Relaxed point defects in GaTe (C2/m)

Each is one defect in a periodic cell, named by the atoms that it adds and removes. Nearby atoms may have rearranged, and its site needn't be the most stable one. Unless it was free, the lattice is the bulk crystal's, which may come from another functional.

One Ga vacancy (Ga23Te24, charge +1), relaxed in r2SCAN+rVV10:
47
Lattice="-8.7986 6.1256 0.0635 -2.7106 4.0837 10.1901 8.7986 10.2093 -0.0635" pbc="T T T"
Ga 6.162 8.067 0.861
Ga -2.847 10.186 0.933
Ga 6.283 12.137 0.861
Te 2.823 14.481 1.634
Te -1.291 4.065 1.739
Te -2.05 7.738 1.736
Te 2.181 6.225 1.772
Te -6.454 8.174 1.804
Te 2.332 10.231 1.754
Te -1.201 12.085 1.84
Te -1.097 16.177 1.816
Ga 4.014 8.162 2.027
Ga 4.148 12.182 1.989
Ga -4.934 10.341 2.147
Ga -4.43 6.467 2.242
Ga -2.238 4.043 4.17
Ga -2.362 8.209 4.348
Ga -2.286 12.225 4.301
Ga -2.216 16.308 4.26
Te 4.876 12.23 4.547
Te -3.951 14.311 4.624
Te -4.068 10.268 4.686
Te -3.942 6.074 4.812
Te 1.254 6.161 5.534
Te -7.484 8.138 5.534
Te 1.258 10.236 5.598
Te 1.272 14.247 5.566
Ga -0.42 4.077 5.79
Ga -0.452 8.216 5.874
Ga -0.476 12.257 5.92
Ga -0.407 16.319 5.879
Ga -6.583 8.203 8.007
Ga 2.008 10.212 8.149
Ga -6.715 12.188 8.11
Ga 2.077 14.254 8.102
Te -1.532 8.189 8.376
Te -10.246 10.221 8.398
Te 3.758 12.215 8.414
Te -1.557 12.304 8.389
Te -1.406 16.401 8.4
Te -5.049 6.092 8.459
Te -5.074 10.232 8.545
Te -5.115 14.298 8.511
Ga -8.718 8.247 9.27
Ga -0.126 10.248 9.339
Ga -8.86 12.285 9.35
Ga -0.035 14.296 9.323

One Ga vacancy (Ga23Te24, charge +3), relaxed in r2SCAN+rVV10:
47
Lattice="-8.7986 6.1256 0.0635 -2.7106 4.0837 10.1901 8.7986 10.2093 -0.0635" pbc="T T T"
Ga 6.205 8.211 0.858
Ga -2.417 10.122 0.927
Ga 5.944 12.287 0.853
Te -6.004 7.969 1.631
Te -2.226 4.649 1.713
Te 2.453 5.976 1.712
Te 2.319 10.052 1.711
Te -1.08 8.007 1.806
Te 7.523 10.375 1.793
Te -1.113 12.281 1.813
Te 2.233 14.277 1.771
Ga 4.07 8.075 2.066
Ga -4.578 10.167 2.085
Ga 3.805 12.212 2.197
Ga -4.61 5.792 2.343
Ga -2.182 8.18 4.254
Ga -2.214 12.271 4.286
Ga -2.385 4.113 4.366
Ga -2.313 16.376 4.35
Te -3.898 10.213 4.626
Te 4.723 12.269 4.669
Te -3.96 14.289 4.654
Te -3.97 6.236 4.858
Te 1.284 6.099 5.428
Te -7.523 8.133 5.583
Te 1.322 10.213 5.552
Te 1.236 14.318 5.567
Ga -0.417 4.047 5.801
Ga -0.376 8.18 5.865
Ga -0.412 12.236 5.903
Ga -0.468 16.365 5.93
Ga -6.583 12.171 7.946
Ga -6.727 8.257 8.114
Ga 2.083 10.235 8.088
Ga 2.013 14.295 8.093
Te -1.441 8.14 8.355
Te -10.283 10.221 8.372
Te -5.023 10.217 8.446
Te -1.546 12.221 8.356
Te 3.73 12.305 8.42
Te -1.536 16.372 8.414
Te -5.152 6.163 8.527
Te -5.077 14.302 8.478
Ga -8.769 12.214 9.198
Ga -0.057 10.208 9.269
Ga -0.132 14.277 9.258
Ga -8.849 8.202 9.371

One Ga vacancy (Ga23Te24, charge -1), relaxed in r2SCAN+rVV10:
47
Lattice="-8.7986 6.1256 0.0635 -2.7106 4.0837 10.1901 8.7986 10.2093 -0.0635" pbc="T T T"
Ga -2.55 1.986 0.829
Ga 6.21 8.169 0.813
Ga -2.629 10.242 0.897
Ga -3.635 6.09 1.534
Te 2.865 14.451 1.624
Te -1.407 4.178 1.75
Te -5.996 7.945 1.745
Te 2.334 10.188 1.73
Te 2.304 6.119 1.773
Te -1.478 8.032 1.804
Te -1.107 12.248 1.805
Te -1.054 16.298 1.759
Ga 4.122 12.166 1.912
Ga 4.056 8.14 1.962
Ga -4.749 10.24 2.057
Ga -2.167 16.334 4.21
Ga -2.202 4.053 4.266
Ga -2.268 8.19 4.321
Ga -2.222 12.238 4.261
Te -3.891 6.098 4.432
Te 4.89 12.207 4.479
Te -3.969 10.258 4.628
Te -3.897 14.316 4.56
Te 1.234 6.153 5.567
Te -7.484 8.174 5.574
Te 1.234 10.207 5.627
Te 1.276 14.262 5.567
Ga -0.424 4.071 5.9
Ga -0.46 12.261 5.931
Ga -0.396 16.346 5.874
Ga -0.494 8.186 5.963
Ga -6.729 8.147 8.112
Ga 2.071 14.307 8.113
Ga 2.043 10.227 8.164
Ga -6.799 12.313 8.165
Te -1.521 16.326 8.332
Te -5.01 6.12 8.361
Te -1.596 8.217 8.425
Te -10.271 10.209 8.434
Te -1.548 12.263 8.389
Te 3.761 12.254 8.358
Te -5.056 14.317 8.436
Te -5.395 10.242 8.939
Ga -0.022 18.325 9.228
Ga -0.089 10.211 9.333
Ga -0.062 14.287 9.283
Ga -8.887 12.308 9.355

One Ga vacancy (Ga23Te24, charge -3), relaxed in r2SCAN+rVV10:
47
Lattice="-8.7986 6.1256 0.0635 -2.7106 4.0837 10.1901 8.7986 10.2093 -0.0635" pbc="T T T"
Ga 6.196 8.162 0.82
Ga -2.602 2.071 0.89
Ga -2.64 10.173 0.895
Ga -3.711 6.101 1.419
Te -1.299 8.098 1.748
Te 2.357 10.164 1.745
Te 7.661 10.185 1.709
Te -1.257 4.108 1.767
Te 2.333 6.115 1.758
Te -6.342 8.086 1.832
Te -1.166 12.226 1.783
Te 2.411 14.255 1.773
Ga 4.043 12.244 1.945
Ga 4.05 8.128 1.956
Ga -4.787 10.146 2.017
Ga -2.234 4.117 4.209
Ga -2.268 8.125 4.193
Ga -2.234 12.214 4.238
Ga -2.19 16.342 4.239
Te -3.937 6.108 4.499
Te 4.891 12.23 4.501
Te -3.949 10.215 4.56
Te -3.902 14.297 4.562
Te 1.221 6.142 5.59
Te 1.235 10.203 5.604
Te 1.274 14.287 5.593
Te -7.515 8.179 5.662
Ga -0.48 4.077 5.899
Ga -0.525 8.163 5.887
Ga -0.455 12.263 5.903
Ga -0.413 16.368 5.905
Ga 2.055 10.209 8.142
Ga 2.095 14.343 8.135
Ga -6.659 8.294 8.218
Ga -6.703 12.192 8.198
Te -5.016 6.155 8.421
Te -1.506 8.17 8.396
Te -4.979 10.259 8.407
Te -1.501 12.277 8.379
Te 3.758 12.259 8.361
Te -5.048 14.31 8.426
Te -1.446 16.37 8.375
Te -10.244 10.215 8.483
Ga -0.07 10.194 9.319
Ga -0.03 14.3 9.308
Ga -8.79 12.257 9.448
Ga -8.75 8.189 9.461

One Ga vacancy (Ga23Te24, charge +2, atomic moments summing to 0.6 μB), relaxed in r2SCAN+rVV10:
47
Lattice="-8.7986 6.1256 0.0635 -2.7106 4.0837 10.1901 8.7986 10.2093 -0.0635" pbc="T T T"
Ga 5.915 12.279 0.846
Ga 6.186 8.231 0.866
Ga -2.446 10.165 0.912
Te -2.173 4.599 1.701
Te 2.436 5.984 1.711
Te -6.006 7.944 1.655
Te -1.12 8.069 1.807
Te 2.259 10.048 1.752
Te 7.538 10.378 1.792
Te -1.126 12.306 1.814
Te 2.252 14.265 1.763
Ga 4.047 8.099 2.054
Ga -4.592 10.167 2.072
Ga 3.823 12.169 2.133
Ga -4.565 5.764 2.308
Ga -2.189 8.193 4.247
Ga -2.371 4.096 4.344
Ga -2.221 12.264 4.285
Ga -2.315 16.385 4.334
Te -3.913 10.217 4.616
Te 4.716 12.261 4.634
Te -3.957 14.291 4.642
Te -3.956 6.22 4.831
Te 1.286 6.104 5.436
Te -7.525 8.133 5.594
Te 1.315 10.215 5.559
Te 1.231 14.313 5.585
Ga -0.417 4.054 5.803
Ga -0.386 8.175 5.867
Ga -0.422 12.237 5.907
Ga -0.478 16.36 5.926
Ga -6.598 12.185 7.977
Ga -6.71 8.261 8.117
Ga 2.084 10.231 8.092
Ga 2.01 14.316 8.119
Te -1.436 8.13 8.362
Te -10.27 10.22 8.38
Te -1.535 12.225 8.365
Te 3.724 12.312 8.428
Te -1.516 16.361 8.421
Te -5.129 6.165 8.517
Te -5.027 10.223 8.472
Te -5.056 14.315 8.459
Ga -8.74 12.208 9.218
Ga -0.054 10.201 9.274
Ga -0.116 14.268 9.311
Ga -8.835 8.192 9.372

One Ga vacancy (Ga23Te24, charge -2, atomic moments summing to 0.6 μB), relaxed in r2SCAN+rVV10:
47
Lattice="-8.7986 6.1256 0.0635 -2.7106 4.0837 10.1901 8.7986 10.2093 -0.0635" pbc="T T T"
Ga 6.208 8.17 0.815
Ga -2.562 2.018 0.857
Ga -2.622 10.222 0.91
Ga -3.627 6.104 1.524
Te 2.341 10.183 1.731
Te 2.704 14.38 1.67
Te -1.326 4.132 1.769
Te 2.32 6.121 1.767
Te -6.114 7.995 1.774
Te -1.376 8.089 1.803
Te -1.118 12.254 1.797
Te -1.077 16.298 1.758
Ga 4.099 12.193 1.924
Ga 4.055 8.142 1.953
Ga -4.759 10.208 2.047
Ga -2.222 4.079 4.247
Ga -2.226 12.23 4.248
Ga -2.171 16.334 4.212
Ga -2.279 8.166 4.278
Te -3.904 6.102 4.523
Te 4.894 12.208 4.489
Te -3.964 10.25 4.613
Te -3.897 14.31 4.556
Te 1.225 6.153 5.561
Te -7.497 8.176 5.586
Te 1.233 10.202 5.62
Te 1.277 14.267 5.575
Ga -0.448 4.074 5.895
Ga -0.514 8.179 5.934
Ga -0.459 12.259 5.917
Ga -0.399 16.351 5.875
Ga -6.719 8.188 8.135
Ga 2.078 14.325 8.123
Ga 2.04 10.217 8.16
Ga -6.78 12.274 8.165
Te -1.506 16.33 8.33
Te -5.012 6.131 8.386
Te -1.577 8.2 8.412
Te -10.27 10.207 8.445
Te -1.537 12.263 8.382
Te 3.751 12.254 8.357
Te -5.06 14.314 8.441
Te -5.254 10.247 8.758
Ga -0.092 10.199 9.326
Ga -0.057 14.289 9.285
Ga -0.006 18.338 9.27
Ga -8.86 12.29 9.378

One Te vacancy (Ga24Te23, charge +2), relaxed in r2SCAN+rVV10:
47
Lattice="-8.7986 6.1256 0.0635 -2.7106 4.0837 10.1901 8.7986 10.2093 -0.0635" pbc="T T T"
Ga 5.914 8.539 0.603
Ga -2.928 9.839 0.699
Ga -2.616 2.083 0.827
Ga -2.666 6.051 0.861
Te 2.279 6.129 1.746
Te 7.63 10.158 1.698
Te 2.316 14.22 1.749
Te -1.134 4.067 1.792
Te -6.464 8.129 1.848
Te -1.239 8.177 1.787
Te 2.355 10.207 1.751
Ga 3.977 8.105 2.02
Ga 4.078 12.238 1.982
Ga -4.781 6.059 2.063
Ga -4.859 10.24 2.121
Ga -2.202 4.081 4.26
Ga -2.25 8.126 4.284
Ga -2.193 16.359 4.252
Te 4.886 12.255 4.512
Te -3.948 6.097 4.586
Te -4.018 10.161 4.631
Te -3.99 14.366 4.596
Ga -2.432 12.253 4.775
Te 1.262 6.134 5.604
Te 1.265 10.188 5.574
Te 1.309 14.318 5.567
Te -7.526 8.174 5.65
Ga -0.44 4.087 5.93
Ga -0.46 8.162 5.932
Ga -0.424 16.356 5.917
Ga -0.303 12.272 5.963
Ga 2.071 10.229 8.121
Ga 2.108 14.359 8.107
Ga -6.713 8.182 8.183
Ga -6.74 12.236 8.2
Te 3.815 12.248 8.306
Te -4.978 6.156 8.394
Te -1.515 8.176 8.397
Te -5.015 10.227 8.43
Te -1.473 12.282 8.391
Te -5.001 14.32 8.416
Te -1.475 16.354 8.377
Te -10.292 10.219 8.462
Ga -0.055 10.192 9.292
Ga -0.013 14.322 9.309
Ga -8.822 8.175 9.381
Ga -8.861 12.249 9.399

One Te vacancy (Ga24Te23, charge -2), loosely relaxed in r2SCAN+rVV10:
47
Lattice="-8.7986 6.1256 0.0635 -2.7106 4.0837 10.1901 8.7986 10.2093 -0.0635" pbc="T T T"
Ga 5.996 7.932 0.794
Ga 6.115 12.225 0.814
Ga -2.666 6.133 0.907
Ga -2.685 10.192 0.925
Ga 3.755 7.159 1.56
Te 2.469 9.916 1.678
Te 7.438 10.066 1.683
Te -1.041 12.182 1.74
Te -1.211 4.051 1.823
Te -1.138 8.098 1.809
Te 2.346 14.289 1.772
Te -6.41 8.376 1.89
Ga 3.979 12.109 1.97
Ga -4.804 6.211 2.073
Ga -4.773 10.728 2.182
Ga -2.135 12.279 4.18
Ga -2.358 16.178 4.244
Ga -2.279 4.051 4.293
Ga -2.173 8.144 4.283
Te 4.826 12.198 4.509
Te -4.014 14.134 4.453
Te -3.941 6.144 4.6
Te -3.787 10.218 4.639
Te 1.295 10.205 5.531
Te 1.246 6.119 5.634
Te 1.302 14.374 5.556
Te -7.632 8.195 5.674
Ga -0.355 12.292 5.802
Ga -0.531 16.32 5.891
Ga -0.507 4.139 5.976
Ga -0.434 8.215 5.99
Ga 1.984 10.264 8.136
Ga 2.088 14.31 8.111
Ga -6.762 8.205 8.207
Ga -6.716 12.324 8.238
Te -1.502 12.353 8.208
Te 3.784 12.284 8.326
Te -5.035 6.184 8.436
Te -5.033 14.348 8.433
Te -1.501 16.383 8.407
Te -1.393 8.369 8.513
Te -5.058 10.235 8.457
Te -10.293 10.332 8.536
Ga -0.041 14.282 9.28
Ga -8.871 8.212 9.402
Ga -8.812 12.387 9.465
Ga -0.036 10.538 9.563

One Te vacancy (Ga24Te23, charge -4), loosely relaxed in r2SCAN+rVV10:
47
Lattice="-8.7986 6.1256 0.0635 -2.7106 4.0837 10.1901 8.7986 10.2093 -0.0635" pbc="T T T"
Ga -2.553 6.157 0.831
Ga -2.589 2.043 0.873
Ga 5.735 8.033 0.949
Ga -2.847 10.217 0.945
Te -1.076 8.165 1.682
Te 7.501 10.11 1.692
Te -1.169 12.247 1.723
Te 2.409 14.319 1.729
Te -1.075 4.083 1.755
Te -6.403 8.183 1.753
Te 2.423 10.199 1.79
Ga 4.065 12.225 1.946
Ga -4.707 6.185 1.967
Ga -5.113 10.779 1.961
Ga 3.451 7.461 2.058
Ga -2.089 8.217 4.148
Ga -2.158 4.096 4.213
Ga -2.147 12.256 4.19
Ga -2.242 16.277 4.237
Te -3.829 6.169 4.503
Te -3.82 10.203 4.464
Te 4.924 12.289 4.493
Te -3.904 14.25 4.543
Te 1.362 6.098 5.528
Te -7.51 8.16 5.642
Te 1.298 14.311 5.607
Te 1.31 10.221 5.695
Ga -0.382 4.121 5.881
Ga -0.367 8.167 5.857
Ga -0.43 12.245 5.911
Ga -0.447 16.324 5.893
Ga -6.689 8.206 8.187
Ga -6.676 12.329 8.17
Ga 2.06 14.278 8.179
Te -1.467 8.161 8.274
Te -5.027 6.135 8.412
Te -10.258 10.225 8.399
Te -4.988 10.237 8.375
Ga 1.71 10.201 8.444
Te 3.646 12.221 8.437
Te -1.454 12.28 8.356
Te -5.078 14.371 8.437
Te -1.485 16.361 8.378
Ga -8.827 8.169 9.344
Ga -8.818 12.307 9.326
Ga -0.055 14.258 9.365
Ga -0.32 10.122 10.111

One Te vacancy (Ga24Te23, charge -1, atomic moments summing to 0.6 μB), relaxed in r2SCAN+rVV10:
47
Lattice="-8.7986 6.1256 0.0635 -2.7106 4.0837 10.1901 8.7986 10.2093 -0.0635" pbc="T T T"
Ga 6.134 8.015 0.767
Ga 6.127 12.234 0.806
Ga -2.696 6.128 0.878
Ga -2.639 10.232 0.871
Ga 3.905 7.388 1.639
Te 2.46 9.904 1.701
Te 7.52 10.124 1.707
Te -1.227 4.073 1.82
Te -1.203 8.12 1.815
Te -1.033 12.186 1.78
Te 2.342 14.27 1.779
Te -6.433 8.378 1.866
Ga -4.78 10.679 2.049
Ga 4.001 12.113 1.98
Ga -4.817 6.202 2.069
Ga -2.163 12.231 4.22
Ga -2.355 16.195 4.235
Ga -2.296 4.057 4.292
Ga -2.246 8.169 4.292
Te -4.033 14.122 4.391
Te 4.815 12.194 4.516
Te -3.976 6.138 4.601
Te -3.904 10.239 4.581
Te 1.199 6.14 5.61
Te 1.259 10.211 5.564
Te 1.258 14.336 5.583
Te -7.667 8.171 5.669
Ga -0.416 12.277 5.892
Ga -0.558 16.297 5.917
Ga -0.527 4.131 5.972
Ga -0.487 8.226 5.995
Ga 2.12 10.258 8.095
Ga 2.096 14.313 8.121
Ga -6.784 8.198 8.196
Ga -6.739 12.308 8.207
Te 3.841 12.3 8.306
Te -5.038 6.187 8.427
Te -5.071 10.228 8.43
Te -1.477 12.291 8.353
Te -4.999 14.307 8.386
Te -1.517 16.355 8.433
Te -1.395 8.36 8.542
Te -10.305 10.313 8.537
Ga -0.025 14.286 9.303
Ga -0.083 18.407 9.346
Ga -8.823 12.358 9.448
Ga 0.129 10.438 9.539

One Te vacancy (Ga24Te23, charge -3, atomic moments summing to 0.6 μB), relaxed in r2SCAN+rVV10:
47
Lattice="-8.7986 6.1256 0.0635 -2.7106 4.0837 10.1901 8.7986 10.2093 -0.0635" pbc="T T T"
Ga -2.655 6.16 0.827
Ga -2.648 2.037 0.876
Ga 5.956 8.044 0.865
Ga -2.785 10.286 0.89
Te -1.18 8.179 1.679
Te 7.521 10.142 1.716
Te -1.172 4.1 1.762
Te -6.413 8.335 1.769
Te 2.445 10.019 1.778
Te -1.093 12.235 1.766
Te 2.367 14.302 1.752
Ga -4.79 6.224 1.999
Ga 3.795 7.436 1.998
Ga -4.967 10.872 1.991
Ga 4.012 12.162 1.975
Ga -2.217 4.098 4.235
Ga -2.148 8.205 4.165
Ga -2.13 12.24 4.231
Ga -2.269 16.276 4.261
Te -3.892 6.173 4.526
Te -3.837 10.22 4.502
Te 4.877 12.266 4.512
Te -3.905 14.219 4.572
Te 1.323 6.095 5.534
Te 1.313 10.208 5.622
Te 1.289 14.315 5.609
Te -7.561 8.163 5.653
Ga -0.391 8.174 5.842
Ga -0.433 4.124 5.905
Ga -0.398 12.232 5.915
Ga -0.471 16.315 5.916
Ga -6.719 8.199 8.191
Ga -6.698 12.319 8.172
Ga 2.073 14.285 8.168
Te -1.475 8.191 8.265
Ga 1.754 10.198 8.342
Te -5.033 6.144 8.424
Te -10.271 10.238 8.447
Te -5.019 10.229 8.384
Te -1.444 12.238 8.354
Te 3.69 12.222 8.395
Te -5.063 14.358 8.419
Te -1.477 16.333 8.415
Ga -8.833 12.341 9.337
Ga -8.838 8.168 9.375
Ga -0.039 14.217 9.353
Ga -0.257 10.134 9.969

One interstitial Ga atom (Ga25Te24, charge +3), relaxed in r2SCAN+rVV10:
49
Lattice="-8.7986 6.1256 0.0635 -2.7106 4.0837 10.1901 8.7986 10.2093 -0.0635" pbc="T T T"
Ga -2.538 2.081 0.843
Ga 6.228 8.318 0.774
Ga -2.708 5.946 0.87
Ga -2.787 10.161 0.921
Te 2.697 10.195 1.595
Te 2.354 6.127 1.718
Te 7.672 10.23 1.767
Te 2.323 14.266 1.768
Te -1.11 4.091 1.856
Te -6.534 8.116 1.88
Te -1.285 8.208 2.019
Te -1.307 12.161 1.971
Ga 4.183 12.417 2.024
Ga -4.812 6.135 2.149
Ga 4.166 7.972 2.077
Ga -4.878 10.139 2.146
Ga 0.397 10.177 2.888
Ga -2.232 4.083 4.321
Ga -2.24 16.351 4.291
Ga -2.439 12.245 4.443
Ga -2.455 8.151 4.47
Te 4.848 12.259 4.558
Te -4.042 6.053 4.66
Te -4.133 10.219 4.691
Te -4.028 14.364 4.661
Te 1.19 6.163 5.639
Te 0.987 10.206 5.565
Te 1.193 14.276 5.562
Te -7.56 8.19 5.679
Ga -0.459 16.376 5.933
Ga -0.473 4.095 5.979
Ga -0.624 8.07 6.037
Ga -0.597 12.358 5.986
Ga 2.093 14.346 8.072
Ga -6.761 8.18 8.212
Ga 2.088 10.234 8.244
Ga -6.798 12.26 8.244
Te 3.774 12.269 8.343
Te -5.021 6.16 8.407
Te -1.568 16.379 8.385
Te -1.602 8.168 8.505
Te -10.354 10.223 8.494
Te -5.058 10.243 8.473
Te -1.618 12.285 8.45
Te -5.067 14.284 8.494
Ga -0.089 14.322 9.12
Ga -0.15 10.224 9.249
Ga -0.083 18.387 9.323
Ga -8.905 12.235 9.44

One interstitial Ga atom (Ga25Te24, charge -1), loosely relaxed in r2SCAN+rVV10:
49
Lattice="-8.7986 6.1256 0.0635 -2.7106 4.0837 10.1901 8.7986 10.2093 -0.0635" pbc="T T T"
Ga 0.631 10.435 0.467
Ga 6.105 12.222 0.711
Ga 6.02 8.249 0.775
Ga -2.633 6.108 0.858
Ga -2.736 10.214 0.996
Ga 3.731 11.859 1.188
Te 2.347 14.152 1.531
Te 7.605 10.192 1.593
Te -1.208 4.027 1.734
Te -6.469 8.064 1.849
Te 2.285 6.108 1.947
Te -1.23 8.159 1.903
Te -1.315 12.302 1.895
Ga -4.763 5.997 2.012
Ga 4.003 8.156 2.168
Ga -4.848 10.164 2.179
Te 2.405 10.148 2.668
Ga -2.217 16.458 4.13
Ga -2.204 4.047 4.243
Ga -2.271 8.157 4.391
Ga -2.197 12.228 4.428
Te 4.919 12.31 4.479
Te -3.946 6.085 4.555
Te -3.957 10.222 4.698
Te -3.78 14.319 4.719
Te 1.336 14.292 5.292
Te -7.404 8.307 5.54
Ga -0.284 16.44 5.572
Te 1.276 6.275 5.666
Ga -0.38 4.184 5.832
Te 1.262 10.21 5.908
Ga -0.345 12.313 5.991
Ga -0.503 8.242 6.079
Ga 2.178 14.414 7.829
Te -1.457 16.485 7.953
Ga -6.662 8.22 8.104
Te -1.484 4.204 8.287
Te -4.901 6.244 8.304
Ga -6.718 12.343 8.265
Te -4.999 10.314 8.434
Ga 2.13 10.263 8.39
Te 3.806 12.308 8.366
Te -1.212 12.485 8.532
Te -1.493 8.3 8.559
Te -4.977 14.337 8.581
Ga -8.856 8.223 9.166
Ga 0.254 14.835 9.215
Ga -8.849 12.3 9.418
Ga 0.003 10.294 9.526

One interstitial Ga atom (Ga25Te24, charge -3), loosely relaxed in r2SCAN+rVV10:
49
Lattice="-8.7986 6.1256 0.0635 -2.7106 4.0837 10.1901 8.7986 10.2093 -0.0635" pbc="T T T"
Ga 6.173 8.185 0.741
Ga -2.59 2.058 0.848
Ga -2.676 10.254 0.845
Ga -2.628 6.149 0.86
Te -1.101 4.113 1.697
Te 2.401 6.137 1.793
Te 7.633 10.228 1.756
Te 2.425 10.262 1.751
Te -1.186 12.266 1.757
Te 2.349 14.286 1.783
Te -6.424 8.138 1.876
Te -1.229 8.176 1.857
Ga 4.116 8.162 2.019
Ga 4.116 12.291 1.997
Ga -4.718 6.097 2.078
Ga -4.731 10.204 2.115
Ga -2.077 4.143 4.175
Ga 0.005 10.218 4.184
Ga -2.226 16.342 4.286
Ga -2.181 8.234 4.43
Ga -2.083 12.221 4.388
Te 5.038 12.395 4.487
Te -3.87 6.069 4.59
Te -3.982 10.227 4.648
Te -3.868 14.271 4.598
Te 2.434 10.532 5.219
Te 1.182 6.16 5.643
Te -7.567 8.11 5.684
Te 1.091 14.181 5.655
Ga -0.406 4.092 5.918
Ga -0.485 16.274 5.963
Ga -0.503 8.269 6.266
Ga -0.454 11.901 6.342
Ga 1.078 9.871 7.309
Ga 1.972 14.186 8.141
Ga -6.803 8.15 8.225
Ga -6.856 12.337 8.235
Te -5.16 6.08 8.403
Te -10.359 10.186 8.423
Te -5.175 10.241 8.419
Te 3.661 12.241 8.372
Te -5.355 14.453 8.426
Te -1.609 16.361 8.412
Te -1.903 8.068 8.617
Te -1.946 12.408 8.675
Ga -0.366 10.278 9.26
Ga -0.163 14.259 9.301
Ga -0.123 18.357 9.329
Ga -8.988 12.278 9.402

One interstitial Ga atom (Ga25Te24, charge +2, atomic moments summing to 0.6 μB), relaxed in r2SCAN+rVV10:
49
Lattice="-8.7986 6.1256 0.0635 -2.7106 4.0837 10.1901 8.7986 10.2093 -0.0635" pbc="T T T"
Ga -2.572 2.078 0.843
Ga 6.185 8.281 0.787
Ga -2.724 5.99 0.861
Ga -2.779 10.19 0.914
Te 2.64 10.201 1.622
Te -1.146 4.094 1.829
Te 2.305 6.127 1.807
Te 7.636 10.229 1.751
Te 2.304 14.261 1.769
Te -6.527 8.126 1.875
Te -1.333 8.144 1.901
Te -1.296 12.223 1.893
Ga 4.148 12.388 2.015
Ga -4.82 6.116 2.121
Ga 4.124 8.006 2.067
Ga -4.867 10.165 2.142
Ga 0.299 10.147 3.017
Ga -2.24 4.089 4.298
Ga -2.246 16.35 4.281
Ga -2.378 8.159 4.404
Ga -2.359 12.237 4.388
Te -4.017 6.081 4.64
Te 4.846 12.263 4.552
Te -4.07 10.217 4.672
Te -3.987 14.335 4.656
Te 1.191 6.164 5.647
Te 1.202 14.277 5.559
Te -7.568 8.189 5.668
Te 1.146 10.206 5.724
Ga -0.465 16.366 5.92
Ga -0.48 4.1 5.962
Ga -0.572 8.134 6.029
Ga -0.541 12.297 5.986
Ga 2.085 14.331 8.071
Ga -6.77 8.178 8.201
Ga -6.798 12.268 8.249
Ga 2.061 10.24 8.289
Te -5.035 6.155 8.406
Te -1.594 12.275 8.445
Te 3.761 12.26 8.366
Te -1.564 16.367 8.379
Te -1.585 8.186 8.496
Te -10.354 10.219 8.484
Te -5.079 10.234 8.453
Te -5.075 14.293 8.498
Ga -0.078 14.314 9.152
Ga -0.087 18.379 9.323
Ga -0.135 10.228 9.351
Ga -8.911 12.241 9.434

One interstitial Ga atom (Ga25Te24, charge -2, atomic moments summing to 0.6 μB), loosely relaxed in r2SCAN+rVV10:
49
Lattice="-8.7986 6.1256 0.0635 -2.7106 4.0837 10.1901 8.7986 10.2093 -0.0635" pbc="T T T"
Ga 0.659 10.516 0.51
Ga 6.057 12.213 0.702
Ga 5.951 8.283 0.769
Ga -2.649 6.143 0.86
Ga -2.772 10.211 0.996
Ga 3.661 11.809 1.061
Te 2.327 14.098 1.504
Te 7.582 10.202 1.575
Te -1.234 4.025 1.706
Te -1.366 12.331 1.849
Te -6.502 8.051 1.891
Te -1.216 8.196 1.915
Ga -4.798 5.976 2.005
Te 2.255 6.117 1.993
Ga 3.937 8.201 2.179
Ga -4.889 10.158 2.189
Te 2.397 10.227 2.721
Ga -2.205 16.46 4.116
Ga -2.174 4.055 4.23
Ga -2.259 8.167 4.396
Ga -2.185 12.23 4.408
Te -3.921 6.083 4.553
Te 4.971 12.318 4.553
Te -3.957 10.223 4.704
Te -3.773 14.325 4.717
Te 1.352 14.284 5.245
Te -7.378 8.299 5.532
Ga -0.262 16.427 5.542
Te 1.294 6.275 5.675
Ga -0.352 4.18 5.827
Te 1.287 10.187 5.956
Ga -0.334 12.294 5.99
Ga -0.494 8.236 6.098
Ga 2.187 14.413 7.787
Te -1.431 16.482 7.924
Ga -6.629 8.222 8.1
Te -1.462 4.2 8.285
Te -4.89 6.228 8.293
Ga -6.693 12.345 8.275
Te -4.968 10.319 8.426
Ga 2.141 10.262 8.443
Te 3.803 12.323 8.372
Te -1.234 12.457 8.544
Te -1.461 8.275 8.586
Te -4.953 14.34 8.594
Ga 0.226 14.758 9.147
Ga -8.831 8.217 9.156
Ga -8.819 12.276 9.46
Ga 0.004 10.297 9.575

One interstitial Ga atom (Ga25Te24, charge -4, atomic moments summing to 0.6 μB), loosely relaxed in r2SCAN+rVV10:
49
Lattice="-8.7986 6.1256 0.0635 -2.7106 4.0837 10.1901 8.7986 10.2093 -0.0635" pbc="T T T"
Ga 6.109 8.156 0.727
Ga -2.618 2.06 0.818
Ga -2.637 6.169 0.864
Ga -2.696 10.253 0.894
Te -1.116 4.11 1.666
Te 7.592 10.211 1.71
Te 2.407 10.257 1.729
Te 2.323 14.27 1.742
Te -1.212 12.277 1.757
Te 2.333 6.128 1.946
Te -6.439 8.13 1.875
Te -1.255 8.181 1.901
Ga 4.071 8.138 2.047
Ga 4.093 12.28 1.978
Ga -4.737 6.084 2.067
Ga -4.761 10.217 2.158
Ga -2.085 4.151 4.146
Ga -0.034 10.207 4.214
Ga -2.214 16.346 4.259
Ga -2.046 12.181 4.424
Ga -2.18 8.167 4.493
Te 5.038 12.388 4.467
Te -3.93 6.027 4.583
Te -3.837 14.269 4.61
Te -3.972 10.196 4.679
Te 2.417 10.505 5.128
Te 1.193 6.207 5.645
Te 1.11 14.201 5.589
Te -7.576 8.145 5.654
Ga -0.4 4.145 5.886
Ga -0.465 16.282 5.93
Ga -0.441 8.399 6.284
Ga -0.397 11.87 6.388
Ga 1.213 9.935 7.384
Ga 1.964 14.18 8.084
Ga -6.786 8.159 8.193
Ga -6.86 12.336 8.235
Te -5.152 6.076 8.377
Te -10.359 10.195 8.393
Te -5.167 10.247 8.423
Te 3.633 12.219 8.353
Te -1.587 16.362 8.377
Te -5.324 14.418 8.483
Te -1.874 8.085 8.626
Te -1.924 12.402 8.686
Ga -0.142 14.251 9.283
Ga -0.115 18.364 9.288
Ga -0.289 10.281 9.356
Ga -8.991 12.282 9.398
